Relaxed structures from a DFT study of the reaction SiH4(g) → SiH3* + H* (dissociative adsorption) at two neighbouring rebonded atoms at a step's foot (bare Si and bare Si) on clean Si(001)-2×1 with rebonded SB steps

They can include metastable forms and reference structures, such as a clean host or a free molecule. Learned potentials proposed many of the starting structures, and made any amorphous part.

A slab (H68Si205), relaxed in r2SCAN+rVV10 with the first 128 atoms held:
273
Lattice="15.3748 0 0 0 30.7495 0 0 0 25" pbc="T T F"
H 1.922 0.789 6
H 5.766 0.789 6
H 9.609 0.789 6
H 13.453 0.789 6
H 1.922 3.055 6
H 5.766 3.055 6
H 9.609 3.055 6
H 13.453 3.055 6
H 1.922 4.633 6
H 5.766 4.633 6
H 9.609 4.633 6
H 13.453 4.633 6
H 1.922 6.899 6
H 5.766 6.899 6
H 9.609 6.899 6
H 13.453 6.899 6
H 1.922 8.476 6
H 5.766 8.476 6
H 9.609 8.476 6
H 13.453 8.476 6
H 1.922 10.742 6
H 5.766 10.742 6
H 9.609 10.742 6
H 13.453 10.742 6
H 1.922 12.32 6
H 5.766 12.32 6
H 9.609 12.32 6
H 13.453 12.32 6
H 1.922 14.586 6
H 5.766 14.586 6
H 9.609 14.586 6
H 13.453 14.586 6
H 1.922 16.164 6
H 5.766 16.164 6
H 9.609 16.164 6
H 13.453 16.164 6
H 1.922 18.43 6
H 5.766 18.43 6
H 9.609 18.43 6
H 13.453 18.43 6
H 1.922 20.007 6
H 5.766 20.007 6
H 9.609 20.007 6
H 13.453 20.007 6
H 1.922 22.273 6
H 5.766 22.273 6
H 9.609 22.273 6
H 13.453 22.273 6
H 1.922 23.851 6
H 5.766 23.851 6
H 9.609 23.851 6
H 13.453 23.851 6
H 1.922 26.117 6
H 5.766 26.117 6
H 9.609 26.117 6
H 13.453 26.117 6
H 1.922 27.695 6
H 5.766 27.695 6
H 9.609 27.695 6
H 13.453 27.695 6
H 1.922 29.961 6
H 5.766 29.961 6
H 9.609 29.961 6
H 13.453 29.961 6
Si 1.922 1.922 6.968
Si 5.766 1.922 6.968
Si 9.609 1.922 6.968
Si 13.453 1.922 6.968
Si 1.922 5.766 6.968
Si 5.766 5.766 6.968
Si 9.609 5.766 6.968
Si 13.453 5.766 6.968
Si 1.922 9.609 6.968
Si 5.766 9.609 6.968
Si 9.609 9.609 6.968
Si 13.453 9.609 6.968
Si 1.922 13.453 6.968
Si 5.766 13.453 6.968
Si 9.609 13.453 6.968
Si 13.453 13.453 6.968
Si 1.922 17.297 6.968
Si 5.766 17.297 6.968
Si 9.609 17.297 6.968
Si 13.453 17.297 6.968
Si 1.922 21.14 6.968
Si 5.766 21.14 6.968
Si 9.609 21.14 6.968
Si 13.453 21.14 6.968
Si 1.922 24.984 6.968
Si 5.766 24.984 6.968
Si 9.609 24.984 6.968
Si 13.453 24.984 6.968
Si 1.922 28.828 6.968
Si 5.766 28.828 6.968
Si 9.609 28.828 6.968
Si 13.453 28.828 6.968
Si 0 1.922 8.327
Si 3.844 1.922 8.327
Si 7.687 1.922 8.327
Si 11.531 1.922 8.327
Si 0 5.766 8.327
Si 3.844 5.766 8.327
Si 7.687 5.766 8.327
Si 11.531 5.766 8.327
Si 0 9.609 8.327
Si 3.844 9.609 8.327
Si 7.687 9.609 8.327
Si 11.531 9.609 8.327
Si 0 13.453 8.327
Si 3.844 13.453 8.327
Si 7.687 13.453 8.327
Si 11.531 13.453 8.327
Si 0 17.297 8.327
Si 3.844 17.297 8.327
Si 7.687 17.297 8.327
Si 11.531 17.297 8.327
Si 0 21.14 8.327
Si 3.844 21.14 8.327
Si 7.687 21.14 8.327
Si 11.531 21.14 8.327
Si 0 24.984 8.327
Si 3.844 24.984 8.327
Si 7.687 24.984 8.327
Si 11.531 24.984 8.327
Si 0 28.828 8.327
Si 3.844 28.828 8.327
Si 7.687 28.828 8.327
Si 11.531 28.828 8.327
Si 0.001 3.834 9.616
Si 7.686 3.834 9.616
Si 3.843 3.854 9.614
Si 11.531 3.854 9.614
Si 0.012 11.528 9.626
Si 3.887 11.516 9.616
Si 7.695 11.531 9.611
Si 11.585 11.518 9.611
Si 0.012 26.908 9.618
Si 3.891 26.923 9.619
Si 7.7 26.908 9.618
Si 11.578 26.923 9.619
Si 3.853 15.375 9.675
Si 7.653 15.373 9.672
Si 11.54 15.375 9.674
Si 15.34 15.373 9.672
Si 3.874 19.218 9.717
Si 7.654 19.218 9.711
Si 11.56 19.218 9.716
Si 15.342 19.218 9.71
Si 3.853 23.06 9.674
Si 7.653 23.063 9.673
Si 11.54 23.061 9.674
Si 15.341 23.063 9.671
Si 3.84 7.71 9.784
Si 7.684 7.704 9.794
Si 11.528 7.709 9.783
Si 15.372 7.706 9.8
Si 3.84 30.736 9.792
Si 7.685 30.724 9.783
Si 11.528 30.736 9.792
Si 15.372 30.724 9.783
Si 1.923 3.845 10.94
Si 5.764 3.845 10.939
Si 9.609 3.844 10.937
Si 13.452 3.844 10.939
Si 1.957 11.488 10.895
Si 9.647 11.484 10.856
Si 1.954 26.946 10.886
Si 9.641 26.947 10.887
Si 5.795 11.561 10.959
Si 13.487 11.56 10.98
Si 1.906 15.353 10.964
Si 9.593 15.352 10.964
Si 1.915 19.217 11.01
Si 9.602 19.215 11.013
Si 1.906 23.079 10.965
Si 9.594 23.079 10.965
Si 5.802 26.868 10.972
Si 13.49 26.869 10.971
Si 5.749 15.404 11.082
Si 13.435 15.402 11.08
Si 5.748 23.026 11.082
Si 13.435 23.027 11.078
Si 1.924 7.74 11.234
Si 9.609 7.738 11.226
Si 5.757 7.754 11.229
Si 13.441 7.755 11.234
Si 5.767 19.216 11.187
Si 13.455 19.215 11.184
Si 1.911 30.701 11.227
Si 5.767 30.686 11.225
Si 9.599 30.7 11.226
Si 13.455 30.686 11.225
Si 1.926 13.386 12.212
Si 9.614 13.37 12.186
Si 1.925 25.05 12.203
Si 9.615 25.05 12.203
Si 1.899 17.264 12.311
Si 9.587 17.261 12.315
Si 1.9 21.168 12.314
Si 9.589 21.167 12.314
Si 5.738 13.439 12.354
Si 13.414 13.444 12.363
Si 5.733 24.985 12.359
Si 13.42 24.986 12.356
Si 1.814 2.009 12.455
Si 5.863 2.002 12.452
Si 9.503 2.008 12.453
Si 13.553 2.001 12.452
Si 2.029 5.679 12.458
Si 5.656 5.688 12.456
Si 9.715 5.679 12.456
Si 13.344 5.686 12.455
Si 5.647 9.826 12.539
Si 9.708 9.816 12.494
Si 1.998 28.645 12.538
Si 9.688 28.645 12.54
Si 2.016 9.794 12.555
Si 13.325 9.81 12.576
Si 13.46 17.249 12.556
Si 5.774 17.251 12.561
Si 5.773 21.179 12.562
Si 13.461 21.18 12.554
Si 5.662 28.628 12.555
Si 13.348 28.628 12.555
Si 3.84 2.902 13.195
Si 11.529 2.9 13.193
Si 7.684 4.784 13.182
Si 15.371 4.786 13.187
Si 7.682 27.733 13.347
Si 7.693 10.674 13.402
Si 15.365 10.691 13.353
Si 15.367 27.735 13.351
Si 3.808 12.918 13.619
Si 11.479 12.912 13.614
Si 0.032 13.148 13.573
Si 7.735 13.172 13.568
Si 0.035 25.279 13.57
Si 7.725 25.278 13.571
Si 3.799 25.504 13.614
Si 11.489 25.507 13.614
Si 0.103 17.093 13.833
Si 3.74 17.118 13.797
Si 7.792 17.095 13.842
Si 11.43 17.113 13.797
Si 0.102 21.334 13.834
Si 3.74 21.309 13.802
Si 7.794 21.332 13.838
Si 11.433 21.309 13.796
Si 7.682 2.556 13.893
Si 15.369 2.557 13.899
Si 3.844 5.132 13.91
Si 11.531 5.132 13.905
Si 3.827 10.43 14.023
Si 11.469 10.42 14.023
Si 3.812 27.995 13.984
Si 11.501 27.999 13.992
Si 2.877 14.931 14.4
Si 10.548 14.93 14.403
Si 2.867 23.491 14.404
Si 10.566 23.492 14.406
Si 2.9 19.213 14.541
Si 10.603 19.211 14.541
Si 0.678 19.213 14.801
Si 8.381 19.214 14.804
H 8.468 7.822 14.885
Si 0.652 15.012 15.022
Si 8.333 15.019 15.043
Si 0.645 23.415 15.021
Si 8.343 23.414 15.019
H 7.806 10.154 15.15
H 6.284 8.414 15.85
Si 7.723 8.733 15.779
H 8.354 8.884 17.107

A slab (H68Si205), relaxed in r2SCAN+rVV10 with the first 128 atoms held:
273
Lattice="15.3748 0 0 0 30.7495 0 0 0 25" pbc="T T F"
H 1.922 0.789 6
H 5.766 0.789 6
H 9.609 0.789 6
H 13.453 0.789 6
H 1.922 3.055 6
H 5.766 3.055 6
H 9.609 3.055 6
H 13.453 3.055 6
H 1.922 4.633 6
H 5.766 4.633 6
H 9.609 4.633 6
H 13.453 4.633 6
H 1.922 6.899 6
H 5.766 6.899 6
H 9.609 6.899 6
H 13.453 6.899 6
H 1.922 8.476 6
H 5.766 8.476 6
H 9.609 8.476 6
H 13.453 8.476 6
H 1.922 10.742 6
H 5.766 10.742 6
H 9.609 10.742 6
H 13.453 10.742 6
H 1.922 12.32 6
H 5.766 12.32 6
H 9.609 12.32 6
H 13.453 12.32 6
H 1.922 14.586 6
H 5.766 14.586 6
H 9.609 14.586 6
H 13.453 14.586 6
H 1.922 16.164 6
H 5.766 16.164 6
H 9.609 16.164 6
H 13.453 16.164 6
H 1.922 18.43 6
H 5.766 18.43 6
H 9.609 18.43 6
H 13.453 18.43 6
H 1.922 20.007 6
H 5.766 20.007 6
H 9.609 20.007 6
H 13.453 20.007 6
H 1.922 22.273 6
H 5.766 22.273 6
H 9.609 22.273 6
H 13.453 22.273 6
H 1.922 23.851 6
H 5.766 23.851 6
H 9.609 23.851 6
H 13.453 23.851 6
H 1.922 26.117 6
H 5.766 26.117 6
H 9.609 26.117 6
H 13.453 26.117 6
H 1.922 27.695 6
H 5.766 27.695 6
H 9.609 27.695 6
H 13.453 27.695 6
H 1.922 29.961 6
H 5.766 29.961 6
H 9.609 29.961 6
H 13.453 29.961 6
Si 1.922 1.922 6.968
Si 5.766 1.922 6.968
Si 9.609 1.922 6.968
Si 13.453 1.922 6.968
Si 1.922 5.766 6.968
Si 5.766 5.766 6.968
Si 9.609 5.766 6.968
Si 13.453 5.766 6.968
Si 1.922 9.609 6.968
Si 5.766 9.609 6.968
Si 9.609 9.609 6.968
Si 13.453 9.609 6.968
Si 1.922 13.453 6.968
Si 5.766 13.453 6.968
Si 9.609 13.453 6.968
Si 13.453 13.453 6.968
Si 1.922 17.297 6.968
Si 5.766 17.297 6.968
Si 9.609 17.297 6.968
Si 13.453 17.297 6.968
Si 1.922 21.14 6.968
Si 5.766 21.14 6.968
Si 9.609 21.14 6.968
Si 13.453 21.14 6.968
Si 1.922 24.984 6.968
Si 5.766 24.984 6.968
Si 9.609 24.984 6.968
Si 13.453 24.984 6.968
Si 1.922 28.828 6.968
Si 5.766 28.828 6.968
Si 9.609 28.828 6.968
Si 13.453 28.828 6.968
Si 0 1.922 8.327
Si 3.844 1.922 8.327
Si 7.687 1.922 8.327
Si 11.531 1.922 8.327
Si 0 5.766 8.327
Si 3.844 5.766 8.327
Si 7.687 5.766 8.327
Si 11.531 5.766 8.327
Si 0 9.609 8.327
Si 3.844 9.609 8.327
Si 7.687 9.609 8.327
Si 11.531 9.609 8.327
Si 0 13.453 8.327
Si 3.844 13.453 8.327
Si 7.687 13.453 8.327
Si 11.531 13.453 8.327
Si 0 17.297 8.327
Si 3.844 17.297 8.327
Si 7.687 17.297 8.327
Si 11.531 17.297 8.327
Si 0 21.14 8.327
Si 3.844 21.14 8.327
Si 7.687 21.14 8.327
Si 11.531 21.14 8.327
Si 0 24.984 8.327
Si 3.844 24.984 8.327
Si 7.687 24.984 8.327
Si 11.531 24.984 8.327
Si 0 28.828 8.327
Si 3.844 28.828 8.327
Si 7.687 28.828 8.327
Si 11.531 28.828 8.327
Si 0 3.834 9.616
Si 7.687 3.834 9.616
Si 3.843 3.854 9.615
Si 11.531 3.854 9.614
Si 0.012 11.529 9.625
Si 3.887 11.516 9.615
Si 7.696 11.531 9.612
Si 11.583 11.517 9.612
Si 0.013 26.908 9.618
Si 3.891 26.923 9.619
Si 7.7 26.907 9.618
Si 11.578 26.923 9.619
Si 3.853 15.375 9.674
Si 7.653 15.373 9.672
Si 11.54 15.375 9.674
Si 15.339 15.372 9.672
Si 3.874 19.218 9.717
Si 7.655 19.218 9.711
Si 11.56 19.218 9.716
Si 15.342 19.218 9.71
Si 3.853 23.06 9.674
Si 7.653 23.063 9.673
Si 11.539 23.06 9.674
Si 15.341 23.063 9.671
Si 3.84 7.71 9.783
Si 7.684 7.704 9.793
Si 11.528 7.709 9.782
Si 15.373 7.706 9.798
Si 3.84 30.737 9.793
Si 7.685 30.724 9.783
Si 11.528 30.737 9.793
Si 15.373 30.724 9.784
Si 1.923 3.845 10.94
Si 5.765 3.845 10.939
Si 9.61 3.844 10.938
Si 13.451 3.845 10.938
Si 1.956 11.488 10.893
Si 9.647 11.482 10.861
Si 1.954 26.945 10.886
Si 9.641 26.946 10.887
Si 5.794 11.561 10.958
Si 13.486 11.561 10.978
Si 9.593 15.35 10.964
Si 1.905 15.353 10.964
Si 1.915 19.217 11.011
Si 9.603 19.213 11.012
Si 1.906 23.079 10.964
Si 9.594 23.078 10.966
Si 5.803 26.867 10.972
Si 13.491 26.868 10.97
Si 5.748 15.404 11.081
Si 13.434 15.401 11.081
Si 5.748 23.025 11.082
Si 13.435 23.026 11.078
Si 1.924 7.74 11.232
Si 9.608 7.738 11.225
Si 5.758 7.755 11.229
Si 13.443 7.755 11.23
Si 5.768 19.215 11.187
Si 13.454 19.214 11.184
Si 1.911 30.702 11.228
Si 5.768 30.687 11.226
Si 9.599 30.702 11.228
Si 13.455 30.688 11.227
Si 1.925 13.386 12.21
Si 9.614 13.369 12.189
Si 1.925 25.049 12.203
Si 9.615 25.05 12.203
Si 1.898 17.263 12.311
Si 9.586 17.26 12.316
Si 1.899 21.169 12.313
Si 9.589 21.166 12.314
Si 5.736 13.439 12.352
Si 13.411 13.442 12.365
Si 5.733 24.984 12.36
Si 13.421 24.985 12.356
Si 1.814 2.01 12.458
Si 5.864 2.003 12.453
Si 9.504 2.011 12.456
Si 13.553 2.004 12.454
Si 2.031 5.681 12.458
Si 5.657 5.688 12.454
Si 9.718 5.681 12.455
Si 13.346 5.688 12.451
Si 5.646 9.827 12.539
Si 9.709 9.811 12.499
Si 1.998 28.644 12.537
Si 9.686 28.645 12.539
Si 2.015 9.794 12.553
Si 13.326 9.808 12.571
Si 5.774 17.25 12.561
Si 13.46 17.248 12.557
Si 5.773 21.179 12.562
Si 13.462 21.179 12.555
Si 5.661 28.627 12.554
Si 13.348 28.627 12.554
Si 3.841 2.903 13.195
Si 11.53 2.906 13.196
Si 7.686 4.787 13.18
Si 15.373 4.791 13.186
Si 7.681 27.733 13.349
Si 15.367 27.732 13.348
Si 7.691 10.675 13.402
Si 15.365 10.689 13.35
Si 3.807 12.918 13.618
Si 11.479 12.902 13.618
Si 0.03 13.148 13.572
Si 7.732 13.171 13.567
Si 0.035 25.277 13.571
Si 7.725 25.277 13.572
Si 3.799 25.503 13.615
Si 11.489 25.504 13.613
Si 0.103 17.095 13.834
Si 3.74 17.118 13.797
Si 7.792 17.089 13.842
Si 11.429 17.107 13.796
Si 0.103 21.332 13.834
Si 3.739 21.309 13.801
Si 7.794 21.331 13.838
Si 11.433 21.306 13.796
Si 7.683 2.561 13.896
Si 15.369 2.563 13.899
Si 3.846 5.133 13.909
Si 11.535 5.139 13.906
Si 3.825 10.43 14.022
Si 11.473 10.409 14.027
Si 3.812 27.994 13.984
Si 11.501 27.996 13.986
Si 2.876 14.932 14.4
Si 10.549 14.921 14.404
Si 2.866 23.49 14.404
Si 10.567 23.488 14.405
Si 2.894 19.213 14.536
Si 10.609 19.207 14.544
Si 0.673 19.214 14.814
Si 8.387 19.211 14.793
H 8.262 7.809 14.906
Si 0.651 15.013 15.019
Si 8.333 15.014 15.044
Si 0.643 23.413 15.024
Si 8.345 23.413 15.018
H 7.784 10.187 15.154
Si 7.641 8.789 15.822
H 6.19 8.58 15.993
H 8.368 8.926 17.101

A slab (H68Si205), relaxed in r2SCAN+rVV10 with the first 128 atoms held:
273
Lattice="15.3748 0 0 0 30.7495 0 0 0 25" pbc="T T F"
H 1.922 0.789 6
H 5.766 0.789 6
H 9.609 0.789 6
H 13.453 0.789 6
H 1.922 3.055 6
H 5.766 3.055 6
H 9.609 3.055 6
H 13.453 3.055 6
H 1.922 4.633 6
H 5.766 4.633 6
H 9.609 4.633 6
H 13.453 4.633 6
H 1.922 6.899 6
H 5.766 6.899 6
H 9.609 6.899 6
H 13.453 6.899 6
H 1.922 8.476 6
H 5.766 8.476 6
H 9.609 8.476 6
H 13.453 8.476 6
H 1.922 10.742 6
H 5.766 10.742 6
H 9.609 10.742 6
H 13.453 10.742 6
H 1.922 12.32 6
H 5.766 12.32 6
H 9.609 12.32 6
H 13.453 12.32 6
H 1.922 14.586 6
H 5.766 14.586 6
H 9.609 14.586 6
H 13.453 14.586 6
H 1.922 16.164 6
H 5.766 16.164 6
H 9.609 16.164 6
H 13.453 16.164 6
H 1.922 18.43 6
H 5.766 18.43 6
H 9.609 18.43 6
H 13.453 18.43 6
H 1.922 20.007 6
H 5.766 20.007 6
H 9.609 20.007 6
H 13.453 20.007 6
H 1.922 22.273 6
H 5.766 22.273 6
H 9.609 22.273 6
H 13.453 22.273 6
H 1.922 23.851 6
H 5.766 23.851 6
H 9.609 23.851 6
H 13.453 23.851 6
H 1.922 26.117 6
H 5.766 26.117 6
H 9.609 26.117 6
H 13.453 26.117 6
H 1.922 27.695 6
H 5.766 27.695 6
H 9.609 27.695 6
H 13.453 27.695 6
H 1.922 29.961 6
H 5.766 29.961 6
H 9.609 29.961 6
H 13.453 29.961 6
Si 1.922 1.922 6.968
Si 5.766 1.922 6.968
Si 9.609 1.922 6.968
Si 13.453 1.922 6.968
Si 1.922 5.766 6.968
Si 5.766 5.766 6.968
Si 9.609 5.766 6.968
Si 13.453 5.766 6.968
Si 1.922 9.609 6.968
Si 5.766 9.609 6.968
Si 9.609 9.609 6.968
Si 13.453 9.609 6.968
Si 1.922 13.453 6.968
Si 5.766 13.453 6.968
Si 9.609 13.453 6.968
Si 13.453 13.453 6.968
Si 1.922 17.297 6.968
Si 5.766 17.297 6.968
Si 9.609 17.297 6.968
Si 13.453 17.297 6.968
Si 1.922 21.14 6.968
Si 5.766 21.14 6.968
Si 9.609 21.14 6.968
Si 13.453 21.14 6.968
Si 1.922 24.984 6.968
Si 5.766 24.984 6.968
Si 9.609 24.984 6.968
Si 13.453 24.984 6.968
Si 1.922 28.828 6.968
Si 5.766 28.828 6.968
Si 9.609 28.828 6.968
Si 13.453 28.828 6.968
Si 0 1.922 8.327
Si 3.844 1.922 8.327
Si 7.687 1.922 8.327
Si 11.531 1.922 8.327
Si 0 5.766 8.327
Si 3.844 5.766 8.327
Si 7.687 5.766 8.327
Si 11.531 5.766 8.327
Si 0 9.609 8.327
Si 3.844 9.609 8.327
Si 7.687 9.609 8.327
Si 11.531 9.609 8.327
Si 0 13.453 8.327
Si 3.844 13.453 8.327
Si 7.687 13.453 8.327
Si 11.531 13.453 8.327
Si 0 17.297 8.327
Si 3.844 17.297 8.327
Si 7.687 17.297 8.327
Si 11.531 17.297 8.327
Si 0 21.14 8.327
Si 3.844 21.14 8.327
Si 7.687 21.14 8.327
Si 11.531 21.14 8.327
Si 0 24.984 8.327
Si 3.844 24.984 8.327
Si 7.687 24.984 8.327
Si 11.531 24.984 8.327
Si 0 28.828 8.327
Si 3.844 28.828 8.327
Si 7.687 28.828 8.327
Si 11.531 28.828 8.327
Si 0 3.834 9.616
Si 7.686 3.834 9.616
Si 3.843 3.854 9.614
Si 11.531 3.854 9.615
Si 0.013 11.528 9.626
Si 3.888 11.515 9.617
Si 7.695 11.531 9.61
Si 11.585 11.518 9.611
Si 0.012 26.907 9.618
Si 3.889 26.923 9.618
Si 7.699 26.908 9.617
Si 11.577 26.922 9.618
Si 3.853 15.374 9.675
Si 7.653 15.373 9.671
Si 11.541 15.376 9.674
Si 15.34 15.373 9.673
Si 3.873 19.218 9.716
Si 7.655 19.218 9.71
Si 11.56 19.218 9.717
Si 15.342 19.218 9.711
Si 3.852 23.06 9.673
Si 7.653 23.063 9.671
Si 11.54 23.06 9.674
Si 15.34 23.062 9.673
Si 3.84 7.71 9.783
Si 7.684 7.704 9.794
Si 11.529 7.709 9.782
Si 15.371 7.707 9.8
Si 3.84 30.737 9.793
Si 7.684 30.724 9.783
Si 11.527 30.736 9.793
Si 15.372 30.724 9.783
Si 1.923 3.845 10.939
Si 5.763 3.844 10.94
Si 9.609 3.843 10.938
Si 13.453 3.844 10.941
Si 1.957 11.487 10.895
Si 9.647 11.487 10.855
Si 1.953 26.946 10.887
Si 9.641 26.945 10.886
Si 5.795 11.56 10.96
Si 13.487 11.562 10.98
Si 1.906 15.352 10.965
Si 9.593 15.353 10.963
Si 1.916 19.216 11.011
Si 9.602 19.215 11.012
Si 1.906 23.079 10.965
Si 9.593 23.078 10.965
Si 5.802 26.866 10.969
Si 13.489 26.864 10.97
Si 5.75 15.401 11.079
Si 13.435 15.406 11.082
Si 5.748 23.026 11.078
Si 13.435 23.024 11.082
Si 1.924 7.74 11.233
Si 9.61 7.739 11.224
Si 5.757 7.755 11.229
Si 13.44 7.755 11.235
Si 5.768 19.214 11.183
Si 13.454 19.216 11.188
Si 1.91 30.702 11.229
Si 5.767 30.687 11.227
Si 9.597 30.7 11.228
Si 13.455 30.686 11.227
Si 1.927 13.385 12.211
Si 9.613 13.372 12.185
Si 1.927 25.049 12.203
Si 9.612 25.049 12.202
Si 1.901 17.264 12.312
Si 9.584 17.262 12.314
Si 1.902 21.168 12.314
Si 9.587 21.167 12.313
Si 5.74 13.437 12.354
Si 13.416 13.447 12.362
Si 5.733 24.984 12.356
Si 13.42 24.983 12.36
Si 1.813 2.011 12.457
Si 5.864 2.002 12.455
Si 9.5 2.008 12.456
Si 13.556 2.001 12.455
Si 2.029 5.68 12.457
Si 5.652 5.69 12.456
Si 9.716 5.68 12.453
Si 13.341 5.686 12.457
Si 5.649 9.826 12.541
Si 9.711 9.817 12.489
Si 1.998 28.644 12.539
Si 9.685 28.643 12.538
Si 2.016 9.793 12.555
Si 13.324 9.812 12.577
Si 5.775 17.248 12.556
Si 13.459 17.251 12.562
Si 5.775 21.179 12.554
Si 13.46 21.179 12.563
Si 5.66 28.625 12.552
Si 13.347 28.623 12.552
Si 3.841 2.902 13.195
Si 11.529 2.896 13.191
Si 7.682 4.79 13.178
Si 15.37 4.791 13.187
Si 7.679 27.731 13.347
Si 15.368 27.731 13.348
Si 7.696 10.67 13.403
Si 15.365 10.691 13.351
Si 3.81 12.917 13.618
Si 11.479 12.92 13.611
Si 0.032 13.148 13.573
Si 7.736 13.168 13.57
Si 0.037 25.276 13.571
Si 7.722 25.276 13.571
Si 3.802 25.505 13.613
Si 11.486 25.501 13.615
Si 0.106 17.094 13.836
Si 3.745 17.115 13.793
Si 7.789 17.092 13.839
Si 11.425 17.116 13.8
Si 0.107 21.333 13.838
Si 3.746 21.309 13.796
Si 7.789 21.334 13.834
Si 11.426 21.307 13.802
Si 7.682 2.565 13.897
Si 15.371 2.563 13.903
Si 3.841 5.132 13.911
Si 11.528 5.125 13.905
Si 3.828 10.43 14.022
Si 11.466 10.433 14.02
Si 3.813 27.996 13.987
Si 11.499 27.993 13.984
Si 2.878 14.93 14.4
Si 10.546 14.933 14.405
Si 2.879 23.49 14.405
Si 10.551 23.489 14.405
Si 2.925 19.212 14.546
Si 10.582 19.212 14.539
Si 0.702 19.213 14.794
Si 8.361 19.215 14.806
H 8.669 7.85 14.94
Si 0.654 15.012 15.021
Si 8.33 15.018 15.044
Si 0.656 23.414 15.02
Si 8.33 23.414 15.025
H 7.841 10.134 15.147
H 6.407 8.307 15.792
Si 7.826 8.717 15.788
H 8.38 8.913 17.142
